Relaxed structures from a DFT study of these cases:
- a layer of atomic O on the Al/Ir-terminated IrAl(110) surface; 9.8 O atoms/nm²
- subsurface interstitial O under the Al/Ir-terminated IrAl(110) surface
- inward diffusion of O at the Al/Ir-terminated IrAl(110) surface
- outward diffusion of O at the Al/Ir-terminated IrAl(110) surface
- the transition state for diffusion of O into the Al/Ir-terminated IrAl(110) surface

They can include metastable forms, forms that only their symmetry keeps from distorting, and reference structures, such as a clean host or a free molecule. Many lattices were held, and may come from another functional. Learned potentials proposed many of the starting structures, and made any amorphous part.

A slab (24 Al, 24 Ir and 5 O atoms), relaxed in rev-vdW-DF2 with the first 16 atoms held:
53
Lattice="7.3646 0 0 -2.4549 6.9434 0 0 0 24.1" pbc="T T F"
Al 3.682 0 5.5
Ir 6.137 0.868 5.5
Al 1.227 1.736 5.5
Ir 3.682 2.604 5.5
Al -1.227 3.472 5.5
Ir 1.227 4.34 5.5
Al 3.682 5.207 5.5
Ir -1.227 6.075 5.5
Al 0 0 7.626
Ir 2.455 0.868 7.626
Al 4.91 1.736 7.626
Ir 0 2.604 7.626
Al 2.455 3.472 7.626
Ir 4.91 4.34 7.626
Al 0 5.207 7.626
Ir 2.455 6.075 7.626
Al 1.224 1.731 9.73
Al 6.132 3.465 9.732
Al 3.677 5.199 9.728
Al 1.223 6.937 9.731
Ir 6.134 0.862 9.759
Ir 3.677 2.595 9.752
Ir 1.221 4.331 9.753
Ir -1.232 6.071 9.759
Ir 2.445 0.861 11.843
Ir -0.003 2.592 11.844
Ir 4.895 4.324 11.837
Ir 2.446 6.056 11.837
Al 4.892 1.734 11.922
Al 2.45 3.464 11.933
Al 0.005 5.19 11.922
Al 4.901 6.931 11.925
Al 6.138 3.46 13.947
Al 1.217 6.939 13.946
Ir 6.107 0.852 13.964
Al 1.22 1.724 13.979
Ir 3.66 2.579 14.007
Ir 1.213 4.31 14.007
Al 3.674 5.194 13.978
Ir -1.232 6.04 13.964
Ir 2.444 0.815 15.946
Ir -0.043 2.575 15.947
Ir 4.94 4.323 15.913
Ir 2.431 6.098 15.913
Al 4.838 6.842 16.44
Al 4.785 1.734 16.614
Al 0.042 5.086 16.613
O 1.649 2.329 17.169
Al 2.656 3.753 17.173
O 6.304 1.102 17.344
O -1.064 6.304 17.342
O 4.254 3.151 17.607
O 1.555 5.059 17.607

A slab (24 Al, 24 Ir and 5 O atoms), relaxed in rev-vdW-DF2 with the first 16 atoms held:
53
Lattice="7.3646 0 0 -2.4549 6.9434 0 0 0 24.1" pbc="T T F"
Al 3.682 0 5.5
Ir 6.137 0.868 5.5
Al 1.227 1.736 5.5
Ir 3.682 2.604 5.5
Al -1.227 3.472 5.5
Ir 1.227 4.34 5.5
Al 3.682 5.207 5.5
Ir -1.227 6.075 5.5
Al 0 0 7.626
Ir 2.455 0.868 7.626
Al 4.91 1.736 7.626
Ir 0 2.604 7.626
Al 2.455 3.472 7.626
Ir 4.91 4.34 7.626
Al 0 5.207 7.626
Ir 2.455 6.075 7.626
Al 1.224 1.733 9.73
Al 6.135 3.468 9.73
Ir 1.227 4.339 9.745
Al 3.679 5.2 9.731
Al 1.221 6.938 9.731
Ir 6.132 0.86 9.755
Ir 3.677 2.597 9.759
Ir -1.232 6.068 9.759
Ir 2.445 0.856 11.844
Ir 0.002 2.607 11.825
Ir 4.902 4.327 11.845
Ir 2.446 6.064 11.835
Al 4.903 1.738 11.921
Al 2.437 3.471 11.935
Al 0.005 5.19 11.935
Al -2.45 6.938 11.921
Ir 6.148 0.884 13.93
Al 3.676 0.004 13.953
Al 1.223 1.764 13.988
Ir 3.664 2.575 13.993
Al -1.2 3.477 13.988
Ir 1.234 4.349 14.02
Al 3.687 5.203 13.953
Ir -1.249 6.048 13.993
Ir 2.499 6.139 15.838
Ir 2.411 0.809 15.923
Ir 4.868 4.28 15.923
Ir -0.096 2.468 15.966
Al 4.761 1.718 16.453
Al 4.94 6.799 16.452
Al 2.094 3.301 17.202
Al -0.048 4.81 17.201
O 6.029 0.716 17.281
O 3.823 2.942 17.427
O 1.731 5.058 17.388
O -0.957 6.325 17.427
O 0.385 3.15 17.915

A slab (24 Al, 24 Ir and 5 O atoms), relaxed in rev-vdW-DF2 with the first 16 atoms held:
53
Lattice="7.3646 0 0 -2.4549 6.9434 0 0 0 24.1" pbc="T T F"
Al 3.682 0 5.5
Ir 6.137 0.868 5.5
Al 1.227 1.736 5.5
Ir 3.682 2.604 5.5
Al -1.227 3.472 5.5
Ir 1.227 4.34 5.5
Al 3.682 5.207 5.5
Ir -1.227 6.075 5.5
Al 0 0 7.626
Ir 2.455 0.868 7.626
Al 4.91 1.736 7.626
Ir 0 2.604 7.626
Al 2.455 3.472 7.626
Ir 4.91 4.34 7.626
Al 0 5.207 7.626
Ir 2.455 6.075 7.626
Al 1.226 1.733 9.736
Ir 3.684 2.607 9.742
Al 6.133 3.475 9.739
Al 3.687 5.204 9.742
Al 1.228 6.938 9.739
Ir 6.142 0.869 9.754
Ir 1.226 4.339 9.75
Ir -1.232 6.067 9.758
Ir 2.453 0.864 11.82
Ir 2.469 6.067 11.849
Al 0 0.007 11.916
Al 4.916 1.723 11.884
Ir -0.004 2.621 11.85
Al 2.465 3.463 11.891
Ir 4.912 4.33 11.885
Al 0.005 5.216 11.929
Ir 3.629 2.456 13.895
Ir 6.126 0.878 13.979
Al 1.126 1.781 14.001
Al -1.224 3.506 14.033
Ir 1.296 4.329 13.96
Al 3.73 5.191 14.034
Ir -1.227 6.125 13.966
Al 1.249 6.881 14.024
O 4.156 3.086 15.792
Ir 2.349 0.895 15.891
Ir 2.513 6.006 16.021
Ir 0.026 2.915 16.087
Ir 5.166 4.737 16.246
Al 0.204 5.411 16.412
Al 7.214 0.409 16.59
Al 2.44 3.505 16.564
Al 4.702 1.954 17.276
O -1.207 6.339 17.289
O 5.649 0.465 17.5
O 5.876 3.253 17.62
O 2.978 2.14 17.686

A slab (24 Al, 24 Ir and 5 O atoms), relaxed in rev-vdW-DF2 with the first 16 atoms held:
53
Lattice="7.3646 0 0 -2.4549 6.9434 0 0 0 24.1" pbc="T T F"
Al 3.682 0 5.5
Ir 6.137 0.868 5.5
Al 1.227 1.736 5.5
Ir 3.682 2.604 5.5
Al -1.227 3.472 5.5
Ir 1.227 4.34 5.5
Al 3.682 5.207 5.5
Ir -1.227 6.075 5.5
Al 0 0 7.626
Ir 2.455 0.868 7.626
Al 4.91 1.736 7.626
Ir 0 2.604 7.626
Al 2.455 3.472 7.626
Ir 4.91 4.34 7.626
Al 0 5.207 7.626
Ir 2.455 6.075 7.626
Ir 6.138 0.869 9.741
Al 1.23 1.73 9.735
Ir 3.677 2.598 9.749
Al 6.13 3.471 9.738
Ir 1.225 4.339 9.748
Al 3.675 5.212 9.741
Al 1.233 6.94 9.75
Ir -1.231 6.072 9.751
Ir 2.448 0.854 11.85
Ir 0 2.597 11.816
Ir 4.891 4.337 11.843
Al 7.345 0.005 11.92
Al 4.913 1.728 11.917
Al 2.469 3.462 11.901
Al -0.013 5.219 11.911
Ir 2.464 6.088 11.863
Al -1.199 3.515 13.921
Ir 1.26 4.353 13.885
Ir 6.199 0.982 13.976
Al 1.222 1.775 14.019
Ir 3.663 2.546 13.96
Ir -1.274 6.082 13.967
Al 3.697 5.169 14.099
Al 1.245 6.913 14.056
O 5.8 0.297 15.928
Ir 2.35 0.793 15.931
Ir 0.181 2.997 15.975
Ir 4.995 4.016 16.033
Ir 2.102 5.498 16.206
Al -0.332 5.36 16.506
Al 2.676 3.146 16.676
Al 4.449 6.236 17.109
Al 4.905 1.147 17.424
O 5.878 2.617 17.369
O -1.221 6.603 17.475
O 3.258 1.767 17.66
O 3.044 6.577 18.185

A slab (24 Al, 24 Ir and 5 O atoms), relaxed in rev-vdW-DF2 with the first 16 atoms held:
53
Lattice="7.3646 0 0 -2.4549 6.9434 0 0 0 24.1" pbc="T T F"
Al 3.682 0 5.5
Ir 6.137 0.868 5.5
Al 1.227 1.736 5.5
Ir 3.682 2.604 5.5
Al -1.227 3.472 5.5
Ir 1.227 4.34 5.5
Al 3.682 5.207 5.5
Ir -1.227 6.075 5.5
Al 0 0 7.626
Ir 2.455 0.868 7.626
Al 4.91 1.736 7.626
Ir 0 2.604 7.626
Al 2.455 3.472 7.626
Ir 4.91 4.34 7.626
Al 0 5.207 7.626
Ir 2.455 6.075 7.626
Al 1.226 1.73 9.722
Al 6.128 3.471 9.732
Ir 1.228 4.337 9.749
Al 3.678 5.205 9.739
Al 1.23 6.936 9.734
Ir 6.135 0.866 9.758
Ir 3.677 2.604 9.756
Ir -1.232 6.068 9.759
Ir 2.45 0.863 11.83
Ir 0.015 2.604 11.823
Al 4.891 1.74 11.903
Al 2.46 3.464 11.93
Ir 4.9 4.33 11.867
Al 0.015 5.193 11.905
Ir 2.444 6.065 11.854
Al 4.896 6.928 11.917
Ir 6.083 0.89 13.911
Al -1.211 3.444 13.934
Ir -1.175 6.044 13.934
Al 3.668 0.011 14.006
Al 1.183 1.725 13.963
Ir 3.642 2.595 14.022
Ir 1.258 4.327 13.99
Al 3.69 5.218 14.057
O 4.244 5.882 15.805
Ir 2.319 0.86 15.946
Ir 0.028 2.634 15.999
Ir 5.161 4.124 16.048
Ir 2.158 6.022 16.084
Al 2.391 3.426 16.349
Al -0.102 5.333 16.614
Al 7.194 0.273 16.992
O 5.716 2.601 17.202
Al 4.459 1.38 17.344
O 2.984 2.282 17.632
O -1.077 6.552 17.555
O 5.573 0.088 17.817

A slab (24 Al, 24 Ir and 5 O atoms), relaxed in rev-vdW-DF2 with the first 16 atoms held:
53
Lattice="7.3646 0 0 -2.4549 6.9434 0 0 0 24.1" pbc="T T F"
Al 3.682 0 5.5
Ir 6.137 0.868 5.5
Al 1.227 1.736 5.5
Ir 3.682 2.604 5.5
Al -1.227 3.472 5.5
Ir 1.227 4.34 5.5
Al 3.682 5.207 5.5
Ir -1.227 6.075 5.5
Al 0 0 7.626
Ir 2.455 0.868 7.626
Al 4.91 1.736 7.626
Ir 0 2.604 7.626
Al 2.455 3.472 7.626
Ir 4.91 4.34 7.626
Al 0 5.207 7.626
Ir 2.455 6.075 7.626
Al 1.21 1.745 9.704
Ir -1.248 6.032 9.718
Al 1.248 6.924 9.7
Ir 6.134 0.88 9.758
Ir 3.682 2.609 9.796
Al 6.122 3.482 9.753
Ir 1.238 4.339 9.76
Al 3.694 5.209 9.766
Ir 2.385 0.713 11.655
Al 7.331 0.043 11.94
Al 4.932 1.796 11.946
Ir 0.009 2.637 11.852
Al 2.467 3.58 11.933
Al 0.031 5.198 11.947
Ir 2.463 6.147 11.887
Ir 4.931 4.38 11.966
O 2.743 2.147 13.072
Ir -1.171 6.247 13.978
Al 3.739 0.105 14.084
Ir 6.158 1.016 14.05
Al 1.19 1.879 14.092
Al -1.075 3.635 14.083
Ir 1.35 4.504 14.062
Al 3.772 5.369 14.071
Ir 3.974 2.873 14.54
Ir 2.495 1.069 16.02
Ir 0.164 2.988 16.131
Ir 5.149 4.706 16.131
Ir 2.528 6.156 16.069
Al 0.199 5.511 16.461
Al 2.571 3.698 16.601
Al -0.01 0.406 16.661
Al 4.825 1.92 17.07
O -1.148 6.336 17.392
O 5.903 3.259 17.475
O 5.803 0.507 17.564
O 3.182 2.329 17.65

A slab (24 Al, 24 Ir and 5 O atoms), relaxed in rev-vdW-DF2 with the first 16 atoms held:
53
Lattice="7.3646 0 0 -2.4549 6.9434 0 0 0 24.1" pbc="T T F"
Al 3.682 0 5.5
Ir 6.137 0.868 5.5
Al 1.227 1.736 5.5
Ir 3.682 2.604 5.5
Al -1.227 3.472 5.5
Ir 1.227 4.34 5.5
Al 3.682 5.207 5.5
Ir -1.227 6.075 5.5
Al 0 0 7.626
Ir 2.455 0.868 7.626
Al 4.91 1.736 7.626
Ir 0 2.604 7.626
Al 2.455 3.472 7.626
Ir 4.91 4.34 7.626
Al 0 5.207 7.626
Ir 2.455 6.075 7.626
Al -1.204 3.463 9.701
Al 3.66 5.227 9.701
Ir -1.202 6.123 9.704
Al 3.665 0.003 9.77
Ir 6.118 0.865 9.769
Al 1.242 1.727 9.766
Ir 3.682 2.607 9.778
Ir 1.239 4.327 9.77
Ir 5.026 4.527 11.647
Al 4.883 1.609 11.939
Ir -0.04 2.589 11.866
Ir 2.449 6 11.902
Al 7.305 0.037 11.959
Ir 2.403 0.794 11.965
Al 2.488 3.373 11.991
Al 0.037 5.175 11.954
O 4.239 3.082 12.875
Al 6.013 3.38 13.98
Ir 1.193 4.16 14.019
Ir -1.345 5.98 13.985
Ir 5.995 0.759 14.131
Al 1.06 1.612 14.089
Al 3.546 5.161 14.101
Al 1.102 6.751 14.138
Ir 3.485 2.27 14.622
Ir 4.831 4.247 16.001
Ir 2.104 0.619 16.141
Ir -0.19 2.62 16.07
Ir 2.225 5.758 16.12
Al -0.128 5.103 16.414
Al 2.238 3.282 16.642
Al 6.994 0.018 16.702
Al 4.412 1.448 17.187
O 5.518 2.816 17.381
O -1.5 5.9 17.358
O 5.484 0.099 17.671
O 2.81 1.97 17.777

A slab (24 Al, 24 Ir and 5 O atoms), relaxed in rev-vdW-DF2 with the first 16 atoms held:
53
Lattice="7.3646 0 0 -2.4549 6.9434 0 0 0 24.1" pbc="T T F"
Al 3.682 0 5.5
Ir 6.137 0.868 5.5
Al 1.227 1.736 5.5
Ir 3.682 2.604 5.5
Al -1.227 3.472 5.5
Ir 1.227 4.34 5.5
Al 3.682 5.207 5.5
Ir -1.227 6.075 5.5
Al 0 0 7.626
Ir 2.455 0.868 7.626
Al 4.91 1.736 7.626
Ir 0 2.604 7.626
Al 2.455 3.472 7.626
Ir 4.91 4.34 7.626
Al 0 5.207 7.626
Ir 2.455 6.075 7.626
Ir 6.137 0.866 9.744
Al 1.224 1.731 9.734
Al 6.133 3.467 9.736
Al 3.679 5.204 9.738
Al 1.226 6.94 9.741
Ir 3.677 2.6 9.751
Ir 1.222 4.337 9.756
Ir -1.231 6.07 9.75
Ir 2.443 0.865 11.842
Ir -0.002 2.595 11.846
Ir 4.911 4.334 11.846
Ir 2.455 6.082 11.837
Al 4.912 1.727 11.906
Al 2.472 3.466 11.909
Al -0.012 5.217 11.923
Al 4.895 6.941 11.915
Ir 1.249 4.324 13.911
Ir 6.061 0.776 13.97
Al 1.182 1.76 14.004
Ir 3.692 2.565 13.961
Al -1.206 3.477 13.973
Al 3.698 5.15 14.038
Ir -1.261 6.11 13.977
Al 1.201 6.903 14.024
Ir 2.441 0.941 15.91
O 6.529 1.252 16.022
Ir 5.061 4.319 16.02
Ir 2.297 5.799 16.028
Ir 0.215 3.024 16.128
Al 2.728 3.392 16.478
Al -0.111 5.491 16.525
Al 4.657 6.651 16.903
Al 5.092 1.56 17.308
O 3.393 2.044 17.493
O -1.036 6.693 17.515
O 5.955 3.122 17.561
O 3.135 6.879 17.865

A slab (24 Al, 24 Ir and 5 O atoms), relaxed in rev-vdW-DF2 with the first 16 atoms held:
53
Lattice="7.3646 0 0 -2.4549 6.9434 0 0 0 24.1" pbc="T T F"
Al 3.682 0 5.5
Ir 6.137 0.868 5.5
Al 1.227 1.736 5.5
Ir 3.682 2.604 5.5
Al -1.227 3.472 5.5
Ir 1.227 4.34 5.5
Al 3.682 5.207 5.5
Ir -1.227 6.075 5.5
Al 0 0 7.626
Ir 2.455 0.868 7.626
Al 4.91 1.736 7.626
Ir 0 2.604 7.626
Al 2.455 3.472 7.626
Ir 4.91 4.34 7.626
Al 0 5.207 7.626
Ir 2.455 6.075 7.626
Al 3.685 0.003 9.736
Ir 6.137 0.867 9.745
Al 1.226 1.736 9.738
Ir 3.678 2.6 9.745
Al 6.132 3.469 9.735
Al 3.684 5.206 9.735
Ir 1.225 4.34 9.753
Ir -1.224 6.079 9.758
Ir 2.463 0.873 11.849
Ir -0.005 2.599 11.834
Ir 4.899 4.324 11.834
Ir 2.456 6.081 11.833
Al 7.349 0.002 11.92
Al 4.917 1.732 11.934
Al 2.472 3.462 11.921
Al -0.015 5.21 11.918
Ir 1.237 4.341 13.912
Ir -1.263 6.054 13.944
Ir 6.141 0.869 14.007
Al 1.205 1.741 13.966
Ir 3.684 2.587 14.015
Al 6.122 3.479 14.022
Al 3.673 5.213 14.004
Al 1.253 6.924 14.009
Ir 2.369 0.792 15.866
Ir 0.127 2.751 15.947
Ir 4.921 4.366 16.046
Ir 2.356 5.894 16.007
Al -0.044 5.234 16.279
Al 2.576 3.342 16.382
Al 4.554 6.937 17.186
O -1.137 6.325 17.305
O 3.201 1.955 17.398
O -0.494 1.736 17.596
Al 5 1.86 17.659
O 2.818 6.939 17.776
O 4.981 3.651 17.888

A slab (24 Al, 24 Ir and 5 O atoms), relaxed in rev-vdW-DF2 with the first 16 atoms held:
53
Lattice="7.3646 0 0 -2.4549 6.9434 0 0 0 24.1" pbc="T T F"
Al 3.682 0 5.5
Ir 6.137 0.868 5.5
Al 1.227 1.736 5.5
Ir 3.682 2.604 5.5
Al -1.227 3.472 5.5
Ir 1.227 4.34 5.5
Al 3.682 5.207 5.5
Ir -1.227 6.075 5.5
Al 0 0 7.626
Ir 2.455 0.868 7.626
Al 4.91 1.736 7.626
Ir 0 2.604 7.626
Al 2.455 3.472 7.626
Ir 4.91 4.34 7.626
Al 0 5.207 7.626
Ir 2.455 6.075 7.626
Al 3.683 0.005 9.737
Ir 6.134 0.865 9.743
Al 1.226 1.734 9.737
Ir 3.68 2.601 9.744
Al 6.131 3.466 9.734
Al 3.684 5.204 9.738
Ir 1.226 4.339 9.754
Ir -1.226 6.075 9.755
Ir 2.462 0.877 11.843
Ir -0.015 2.589 11.829
Ir 4.904 4.322 11.837
Ir 2.456 6.083 11.83
Al 7.346 0.007 11.921
Al 2.48 3.448 11.928
Al -0.012 5.206 11.914
Al 4.908 1.734 11.967
Ir 1.229 4.314 13.898
Ir -1.244 6.079 13.924
Ir 6.135 0.842 14.039
Al 1.188 1.746 13.981
Al -1.212 3.437 14.031
Al 3.649 5.2 13.967
Al 1.232 6.914 13.998
Ir 3.69 2.588 14.058
Ir 2.375 0.829 15.879
Ir 4.949 4.483 15.89
Ir 0.214 2.844 16.022
Ir 2.337 5.858 15.966
Al -0.068 5.311 16.294
Al 2.737 3.379 16.853
Al -0.16 0.524 17.148
O -1.31 6.276 17.275
O 5.471 0.19 17.434
O 3.147 1.723 17.564
Al 4.978 1.978 17.633
O 4.383 3.726 17.719
O -0.555 2.132 17.912

A slab (24 Al, 24 Ir and 5 O atoms), relaxed in rev-vdW-DF2 with the first 16 atoms held:
53
Lattice="7.3646 0 0 -2.4549 6.9434 0 0 0 24.1" pbc="T T F"
Al 3.682 0 5.5
Ir 6.137 0.868 5.5
Al 1.227 1.736 5.5
Ir 3.682 2.604 5.5
Al -1.227 3.472 5.5
Ir 1.227 4.34 5.5
Al 3.682 5.207 5.5
Ir -1.227 6.075 5.5
Al 0 0 7.626
Ir 2.455 0.868 7.626
Al 4.91 1.736 7.626
Ir 0 2.604 7.626
Al 2.455 3.472 7.626
Ir 4.91 4.34 7.626
Al 0 5.207 7.626
Ir 2.455 6.075 7.626
Al 3.678 0.004 9.75
Al -1.222 3.455 9.728
Ir 1.218 4.334 9.746
Al 3.675 5.209 9.74
Ir -1.219 6.098 9.721
Ir 6.134 0.861 9.759
Al 1.227 1.723 9.756
Ir 3.679 2.589 9.759
Ir 4.947 4.329 11.774
Ir 2.46 0.841 11.918
Ir -0.002 2.568 11.87
Al 2.453 3.446 11.859
Al -0.044 5.195 11.889
Ir 2.41 6.067 11.854
Al 4.88 6.912 11.918
Al 4.881 1.728 11.996
O 2.822 3.631 13.644
Al 1.151 1.652 14.028
Al 6.053 3.406 13.984
Ir 0.947 4.354 14.014
Ir -1.339 6.016 14.008
Ir 6.146 0.736 14.055
Al 3.667 5.182 14.069
Al 1.137 6.768 14.057
Ir 3.942 2.17 14.488
Ir 2.226 0.777 16.047
Ir -0.011 2.643 16.072
Ir 4.934 4.214 16.056
Ir 2.285 5.817 16.051
Al -0.07 5.208 16.392
Al 2.405 3.38 16.638
Al 4.73 6.934 16.632
Al 4.646 1.487 17.116
O 5.737 2.832 17.437
O -1.52 5.713 17.384
O 5.656 0.094 17.578
O 3.019 2.003 17.659

A slab (24 Al, 24 Ir and 5 O atoms), relaxed in rev-vdW-DF2 with the first 16 atoms held:
53
Lattice="7.3646 0 0 -2.4549 6.9434 0 0 0 24.1" pbc="T T F"
Al 3.682 0 5.5
Ir 6.137 0.868 5.5
Al 1.227 1.736 5.5
Ir 3.682 2.604 5.5
Al -1.227 3.472 5.5
Ir 1.227 4.34 5.5
Al 3.682 5.207 5.5
Ir -1.227 6.075 5.5
Al 0 0 7.626
Ir 2.455 0.868 7.626
Al 4.91 1.736 7.626
Ir 0 2.604 7.626
Al 2.455 3.472 7.626
Ir 4.91 4.34 7.626
Al 0 5.207 7.626
Ir 2.455 6.075 7.626
Al -1.201 3.46 9.698
Al 3.666 5.222 9.705
Ir -1.19 6.11 9.714
Al 3.668 0.011 9.76
Ir 6.126 0.868 9.756
Al 1.234 1.723 9.769
Ir 3.679 2.604 9.794
Ir 1.235 4.328 9.762
Ir 5.039 4.469 11.65
Al 7.318 0.021 11.939
Al 4.86 1.686 11.943
Ir -0.066 2.573 11.884
Al 2.364 3.421 11.942
Al 0.028 5.188 11.949
Ir 2.434 6.053 11.857
Ir 2.431 0.841 11.971
O 3.827 3.627 13.069
Al 6.036 3.384 14.033
Ir -1.35 5.984 13.975
Ir 5.996 0.778 14.058
Al 1.07 1.603 14.09
Ir 1.111 4.162 14.062
Al 3.552 5.165 14.095
Al 1.118 6.736 14.126
Ir 3.512 2.241 14.542
Ir 4.828 4.217 16.038
Ir 2.149 0.586 16.118
Ir -0.171 2.574 16.1
Ir 2.24 5.733 16.107
Al -0.119 5.075 16.413
Al 2.274 3.259 16.608
Al 4.569 6.928 16.697
Al 4.44 1.404 17.169
O 5.536 2.771 17.394
O -1.478 5.875 17.371
O 5.508 0.059 17.66
O 2.84 1.944 17.739

A slab (24 Al, 24 Ir and 5 O atoms), relaxed in rev-vdW-DF2 with the first 16 atoms held:
53
Lattice="7.3646 0 0 -2.4549 6.9434 0 0 0 24.1" pbc="T T F"
Al 3.682 0 5.5
Ir 6.137 0.868 5.5
Al 1.227 1.736 5.5
Ir 3.682 2.604 5.5
Al -1.227 3.472 5.5
Ir 1.227 4.34 5.5
Al 3.682 5.207 5.5
Ir -1.227 6.075 5.5
Al 0 0 7.626
Ir 2.455 0.868 7.626
Al 4.91 1.736 7.626
Ir 0 2.604 7.626
Al 2.455 3.472 7.626
Ir 4.91 4.34 7.626
Al 0 5.207 7.626
Ir 2.455 6.075 7.626
Ir 6.138 0.862 9.744
Al 1.238 1.731 9.734
Ir 3.68 2.607 9.745
Al -1.224 3.476 9.731
Al 3.673 5.218 9.742
Al 1.234 6.941 9.749
Ir 1.231 4.35 9.757
Ir -1.218 6.078 9.754
Ir 0.023 2.603 11.809
Ir 4.904 4.356 11.82
Al 0.003 0.002 11.907
Ir 2.47 0.859 11.868
Al 4.903 1.742 11.863
Al 2.457 3.48 11.913
Al 0.001 5.206 11.941
Ir 2.453 6.089 11.906
Ir 6.163 1.023 13.875
Ir 3.722 2.638 13.927
Al -1.189 3.529 13.936
Al 1.265 1.72 13.972
Ir 1.254 4.295 13.991
Ir -1.311 6.055 13.99
Al 3.666 5.199 14.062
Al 1.149 6.877 14.114
O 4.749 0.605 15.416
Ir 0.008 2.629 15.959
Ir 4.976 4.123 15.992
Ir 2.08 0.687 16.053
Ir 2.411 5.478 16.241
Al 2.54 3.125 16.527
Al 0.018 5.091 16.483
Al 4.964 6.561 16.926
Al 4.795 1.19 17.173
O 5.772 2.626 17.264
O 3.158 1.759 17.559
O -1.368 5.281 17.62
O 3.388 6.8 17.709

A slab (24 Al, 24 Ir and 5 O atoms), relaxed in rev-vdW-DF2 with the first 16 atoms held:
53
Lattice="7.3646 0 0 -2.4549 6.9434 0 0 0 24.1" pbc="T T F"
Al 3.682 0 5.5
Ir 6.137 0.868 5.5
Al 1.227 1.736 5.5
Ir 3.682 2.604 5.5
Al -1.227 3.472 5.5
Ir 1.227 4.34 5.5
Al 3.682 5.207 5.5
Ir -1.227 6.075 5.5
Al 0 0 7.626
Ir 2.455 0.868 7.626
Al 4.91 1.736 7.626
Ir 0 2.604 7.626
Al 2.455 3.472 7.626
Ir 4.91 4.34 7.626
Al 0 5.207 7.626
Ir 2.455 6.075 7.626
Al 1.243 1.736 9.741
Al 6.127 3.474 9.736
Ir 1.218 4.345 9.704
Al 3.679 5.203 9.738
Al 3.684 0.007 9.75
Ir 6.145 0.869 9.754
Ir 3.688 2.596 9.766
Ir -1.228 6.087 9.766
Ir 0.011 2.608 11.808
Ir 2.462 6.065 11.828
Ir 2.491 0.894 11.906
Al 2.429 3.496 11.877
Ir 4.894 4.305 11.865
Al -0.01 5.224 11.877
Al 7.349 0.002 11.967
Al 4.995 1.66 12.039
Al 1.082 1.778 13.922
Ir 1.162 4.385 13.918
O 5.196 1.533 13.99
Al 6.065 3.345 13.969
Al 3.613 5.321 13.976
Ir -1.188 6.042 13.969
Al 3.804 0.126 14.121
Ir 3.452 2.788 14.054
Ir 6.786 0.345 15.463
Ir 2.087 0.826 15.932
Ir 0.015 2.895 16.001
Ir 4.837 4.45 16.005
Ir 2.162 5.838 16.149
Al 2.509 3.349 16.475
Al -0.183 5.379 16.83
O 5.546 2.732 16.986
Al 4.649 1.251 17.417
O 3.022 1.978 17.548
Al 4.472 6.499 17.736
O -1.504 5.493 18.021
O 5.584 0.275 18.557
